Relaxed structures from a DFT study of the reaction GeH4(g) + Cl* → GeH3* + HCl(g) (exchange with a surface group; the two bonds swap partners) at a surface Ge atom on Cl-covered Ge(110)

They can include metastable forms and reference structures, such as a clean host or a free molecule. Learned potentials proposed many of the starting structures, and made any amorphous part.

A slab (Cl12Ge61H16), relaxed in r2SCAN+rVV10 with the first 24 atoms held:
89
Lattice="12.0007 0 0 0 11.3144 0 0 0 30" pbc="T T F"
H 0 0.889 6
H 4 0.889 6
H 8.001 0.889 6
H 2 3.354 6
H 6 3.354 6
H 10.001 3.354 6
H 0 6.546 6
H 4 6.546 6
H 8.001 6.546 6
H 2 9.011 6
H 6 9.011 6
H 10.001 9.011 6
Ge 0 0 7.257
Ge 4 0 7.257
Ge 8.001 0 7.257
Ge 2 4.243 7.257
Ge 6 4.243 7.257
Ge 10.001 4.243 7.257
Ge 0 5.657 7.257
Ge 4 5.657 7.257
Ge 8.001 5.657 7.257
Ge 2 9.9 7.257
Ge 6 9.9 7.257
Ge 10.001 9.9 7.257
Ge 0 1.422 9.22
Ge 4 1.421 9.221
Ge 8.001 1.422 9.22
Ge 0 7.078 9.221
Ge 4 7.08 9.217
Ge 8 7.079 9.221
Ge 2 2.832 9.252
Ge 6.001 2.831 9.251
Ge 10 2.832 9.252
Ge 2 8.489 9.252
Ge 6.001 8.489 9.252
Ge 10.001 8.488 9.251
Ge 0 5.655 11.193
Ge 4 5.654 11.185
Ge 8.001 5.655 11.193
Ge -0.001 11.312 11.19
Ge 4 11.311 11.192
Ge 8.001 11.311 11.191
Ge 2 4.247 11.261
Ge 6.001 4.247 11.259
Ge 10 4.247 11.262
Ge 1.999 9.905 11.261
Ge 6.001 9.905 11.262
Ge 10.001 9.904 11.26
Ge -0.001 1.434 13.145
Ge 4 1.432 13.148
Ge 8 1.433 13.146
Ge -0.001 7.092 13.149
Ge 4 7.095 13.134
Ge 8.002 7.094 13.148
Ge 2 2.814 13.268
Ge 6 2.814 13.266
Ge 10 2.816 13.271
Ge 2 8.473 13.269
Ge 6 8.474 13.271
Ge 10.001 8.476 13.271
Ge 0 5.649 15.079
Ge 4 5.647 15.055
Ge 8 5.65 15.077
Ge 0.003 11.307 15.076
Ge 4 11.305 15.08
Ge 7.998 11.307 15.077
Ge 2.001 4.316 15.222
Ge 6 4.316 15.217
Ge 10.001 4.316 15.229
Ge 2.001 9.971 15.229
Ge 5.999 9.971 15.231
Ge 10.001 9.977 15.228
Cl 0.011 1.22 16.831
Cl 3.997 1.209 16.841
Cl 7.993 1.216 16.836
Cl 0.005 6.862 16.843
Cl 4.002 6.883 16.805
Cl 7.991 6.862 16.843
Cl 2.016 3.777 17.304
Cl 5.986 3.771 17.298
Cl 9.999 3.764 17.307
Cl 1.997 9.42 17.308
Cl 6.001 9.422 17.31
Cl 10 9.417 17.304
H 2.808 6.207 19.843
H 5.294 6.21 19.796
H 4.054 4.06 19.896
Ge 4.061 5.512 20.351
H 4.09 5.562 21.872

A slab (Cl11Ge61H15), relaxed in r2SCAN+rVV10 with the first 24 atoms held:
87
Lattice="12.0007 0 0 0 11.3144 0 0 0 30" pbc="T T F"
H 0 0.889 6
H 4 0.889 6
H 8.001 0.889 6
H 2 3.354 6
H 6 3.354 6
H 10.001 3.354 6
H 0 6.546 6
H 4 6.546 6
H 8.001 6.546 6
H 2 9.011 6
H 6 9.011 6
H 10.001 9.011 6
Ge 0 0 7.257
Ge 4 0 7.257
Ge 8.001 0 7.257
Ge 2 4.243 7.257
Ge 6 4.243 7.257
Ge 10.001 4.243 7.257
Ge 0 5.657 7.257
Ge 4 5.657 7.257
Ge 8.001 5.657 7.257
Ge 2 9.9 7.257
Ge 6 9.9 7.257
Ge 10.001 9.9 7.257
Ge 4 1.411 9.249
Ge 2.001 2.821 9.217
Ge 6 2.821 9.216
Ge 10.001 2.817 9.219
Ge 8.003 7.071 9.249
Ge 11.998 7.071 9.249
Ge 2.001 8.476 9.217
Ge 5.999 8.476 9.217
Ge 10 8.486 9.223
Ge 0.003 1.408 9.256
Ge 7.997 1.408 9.256
Ge 4 7.065 9.263
Ge 2.001 4.25 11.181
Ge 10.001 4.241 11.188
Ge 6 4.25 11.18
Ge 2.006 9.892 11.192
Ge 5.994 9.892 11.191
Ge 10 9.917 11.194
Ge 4 5.655 11.286
Ge 8.002 5.653 11.252
Ge 11.999 5.653 11.252
Ge 0.011 11.312 11.274
Ge 4 11.306 11.254
Ge 7.989 11.311 11.273
Ge 2.008 2.833 13.144
Ge 5.991 2.833 13.142
Ge 10 2.793 13.138
Ge 2.012 8.444 13.142
Ge 5.988 8.444 13.142
Ge 10 8.469 13.137
Ge 4 1.443 13.245
Ge 0.016 1.435 13.285
Ge 7.984 1.435 13.284
Ge 4 7.04 13.34
Ge 8.005 7.086 13.258
Ge 11.995 7.086 13.257
Ge 2.009 9.912 15.048
Ge 5.992 9.914 15.048
Ge 10 4.238 15.059
Ge 2.067 4.295 15.059
Ge 5.933 4.294 15.057
Ge 10 9.906 15.069
Ge 0.013 5.56 15.184
Ge 7.986 5.56 15.185
Ge 0.002 11.236 15.24
Ge 7.999 11.237 15.239
Ge 4 11.261 15.195
Ge 4.001 5.71 15.441
Cl 1.889 2.974 16.759
Cl 6.114 2.968 16.752
Cl 10 3.002 16.812
Cl 2.084 8.666 16.806
Cl 5.919 8.668 16.805
Cl 9.998 8.683 16.829
Cl 8.01 0.419 17.336
Cl 11.993 0.421 17.336
Cl 4 0.504 17.276
Cl 8 6.134 17.268
Cl 11.994 6.134 17.267
Ge 3.998 5.912 17.908
H 4.015 4.44 18.28
H 2.723 6.577 18.376
H 5.253 6.608 18.383
